Relaxed point defects in HfWC2 (I41/amd)

Each is one defect in a periodic cell, named by the atoms that it adds and removes. Nearby atoms may have rearranged, and its site needn't be the most stable one. Unless it was free, the lattice is the bulk crystal's, which may come from another functional.

One interstitial H atom (C20HHf10W10), relaxed in r2SCAN with the lattice free:
41
Lattice="-13.5122 4.5382 -0.007 20.2631 -6.8159 -4.4899 18.0258 -13.5858 -0.005" pbc="T T T"
W 31.578 -17.96 -4.452
C 27.03 -15.875 -4.452
C 31.556 -15.883 -4.482
Hf 20.297 -11.34 -4.488
C 22.528 -11.315 -4.492
Hf 24.81 -11.331 -4.472
W 22.475 -9.208 -4.452
C 13.52 -6.772 -4.467
C 11.263 -4.532 -4.464
Hf 29.249 -15.853 -4.438
H 17.554 -7.405 -3.789
C 18.036 -13.586 -2.284
C 22.528 -13.623 -2.267
W 13.485 -11.121 -2.27
Hf 11.244 -9.06 -2.323
C 13.53 -9.048 -2.286
Hf 15.838 -9.028 -2.312
C 4.537 -4.464 -2.309
C 9.003 -4.511 -2.291
Hf 11.254 -4.53 -2.281
C 24.767 -15.834 -2.238
Hf 20.286 -13.624 -2.227
C 15.795 -11.306 -2.217
W 18.179 -11.282 -2.192
C 20.298 -11.33 -2.229
W 13.504 -6.986 -2.248
W 8.908 -6.872 -2.192
C 11.244 -6.801 -2.228
Hf 6.76 -4.496 -2.245
C 2.291 -2.256 -2.241
W 4.585 -2.167 -1.975
Hf 18.037 -13.558 -0.055
C 4.479 -6.767 -0.061
C 9.052 -6.778 -0.059
W 2.19 -6.607 -0.126
W -2.096 -2.506 -0.123
Hf -4.541 0.038 -0.075
C 13.53 -11.295 -0.031
W 6.737 -6.788 -0.043
C 0.034 -2.264 -0.039
C -2.236 0.078 -0.046
